Relaxed point defects in In8As7P (F-43m)

Each is one defect in a periodic cell, named by the atoms that it adds and removes. Nearby atoms may have rearranged, and its site needn't be the most stable one. Unless it was free, the lattice is the bulk crystal's, which may come from another functional.

One interstitial Co atom (As28CoIn32P4, net moment 2.1 μB), relaxed in r2SCAN+rVV10 with the lattice free:
65
Lattice="-0.0045 0.0188 -12.1564 12.1438 -0.0045 0.0045 0.0045 -12.1564 0.0188" pbc="T T T"
In 1.503 -4.567 -10.67
In 1.549 -10.626 -10.635
In 4.553 -7.573 -10.646
In 10.709 -7.572 -10.634
In 7.611 -4.563 -10.636
In 4.599 -1.518 -10.635
In 10.638 -1.508 -10.645
In 7.595 -10.627 -10.531
As 0.028 -9.126 -9.104
As 6.059 -9.077 -9.096
As 3.045 -6.054 -9.122
As 9.129 -6.085 -9.126
As 0.012 -3.022 -9.131
As 6.107 -3.043 -9.11
As 3.051 0.005 -9.135
As 9.14 0 -9.099
In 4.552 -10.623 -7.592
In 1.543 -7.583 -7.598
In 7.581 -7.551 -7.571
In 4.594 -4.578 -7.575
In 10.64 -4.546 -7.607
In 1.503 -1.483 -7.586
In 7.611 -1.517 -7.59
In 10.682 -10.658 -7.544
As 3.05 -9.103 -6.067
As 9.127 -9.098 -6.093
As 0.014 -6.063 -6.09
P 6.088 -6.068 -6.085
As 3.045 -3.031 -6.098
As 9.129 -3.027 -6.067
P 0.017 0.008 -6.08
As 6.07 0.007 -6.103
In 1.511 -10.649 -4.583
In 7.603 -10.62 -4.603
In 4.609 -7.563 -4.59
In 10.64 -7.586 -4.567
In 1.543 -4.554 -4.57
In 7.581 -4.582 -4.602
In 4.553 -1.507 -4.579
In 10.709 -1.519 -4.581
As 0.017 -9.099 -3.054
As 3.05 -6.086 -3.05
As 9.127 -6.06 -3.055
As 6.059 -3.057 -3.076
As 3.044 -12.147 -3.041
As 9.096 -12.139 -3.043
As 6.104 -9.122 -3.031
As 0.028 -3.049 -3.027
In 4.566 -10.644 -1.509
In 10.694 -10.637 -1.516
In 1.511 -7.57 -1.504
In 7.603 -7.55 -1.533
In 4.552 -4.561 -1.53
In 10.682 -4.609 -1.495
In 7.595 -1.622 -1.525
In 1.549 -1.518 -1.527
Co 7.781 -11.057 -1.096
P 6.085 -12.144 -0.009
As 3.044 -9.111 -0.006
As 9.096 -9.11 -0.014
P 0.021 -6.092 -0.005
As 6.074 -6.068 -0.003
As 9.145 -3.073 0.003
As 3.055 -3.037 -0.001
As 0.019 -0.006 -0.009
